Relaxed point defects in Li3GeS (R-3m)

Each is one defect in a periodic cell, named by the atoms that it adds and removes. Nearby atoms may have rearranged, and its site needn't be the most stable one. Unless it was free, the lattice is the bulk crystal's, which may come from another functional.

One S vacancy (Ge14Li42S13), relaxed in r2SCAN+rVV10:
69
Lattice="10.0416 3.4785 0 -12.05 -13.9141 0 -2.0083 -1.1595 -11.639" pbc="T T T"
Ge -10.041 -12.757 -11.084
Ge -8.037 -9.278 -11.084
Ge -4.019 -9.267 -11.073
Ge -2.009 -5.804 -11.085
Ge 0.006 -2.327 -11.071
Ge 4.015 -2.321 -11.088
Ge 6.016 1.151 -11.07
Li 8.031 2.319 -9.957
Li -8.035 -11.595 -9.891
Li -6.031 -8.117 -9.892
Li -2.009 -8.122 -9.891
Li -4.018 -4.643 -9.892
Li -0.006 -4.642 -9.891
Li 2.005 -1.161 -9.892
Li -10.042 -12.758 -8.274
Li -8.033 -9.276 -8.274
Li -4.019 -9.279 -8.283
Li -2.011 -5.798 -8.274
Li -0.005 -2.318 -8.283
Li 4.016 -2.319 -8.274
Li 6.028 1.161 -8.282
S -8.026 -11.595 -7.454
S -6.023 -8.122 -7.453
S -2.011 -8.124 -7.454
S -4.014 -4.633 -7.453
S -0.006 -4.634 -7.453
S 2.001 -1.16 -7.454
Li -12.046 -13.912 -6.64
Li -6.03 -10.432 -6.639
Li -4.016 -6.962 -6.643
Li 0 -6.958 -6.641
Li -2.009 -3.485 -6.639
Li 2.003 -3.478 -6.644
Li 4.02 0.003 -6.644
Li -8.031 -11.595 -4.996
Li -6.024 -8.117 -4.997
Li -2.01 -8.118 -4.997
Li -4.016 -4.636 -4.996
Li 0 -4.635 -4.996
Li 2.007 -1.16 -4.998
Li 8.033 2.319 -4.978
S -12.053 -13.916 -4.19
S -6.02 -10.436 -4.189
S -4.016 -6.956 -4.183
S 0.001 -6.957 -4.182
S -2.007 -3.473 -4.19
S 2.009 -3.479 -4.182
S 4.014 0 -4.183
Li -10.043 -12.755 -3.363
Li -8.032 -9.276 -3.362
Li -4.015 -9.276 -3.364
Li -2.007 -5.795 -3.364
Li 0.002 -2.318 -3.364
Li 4.017 -2.319 -3.361
Li 6.024 1.16 -3.365
Li -12.051 -13.914 -1.744
Li -6.017 -10.434 -1.742
Li -4.009 -6.958 -1.74
Li 0.003 -6.958 -1.738
Li -2.006 -3.466 -1.744
Li 2.009 -3.477 -1.739
Li 4.013 0 -1.74
Ge -8.03 -9.275 -0.558
Ge -2.006 -5.788 -0.56
Ge 4.02 -2.318 -0.558
Ge 6.023 1.162 -0.558
Ge -10.046 -12.754 -0.541
Ge -4.013 -9.276 -0.54
Ge 0.001 -2.313 -0.541
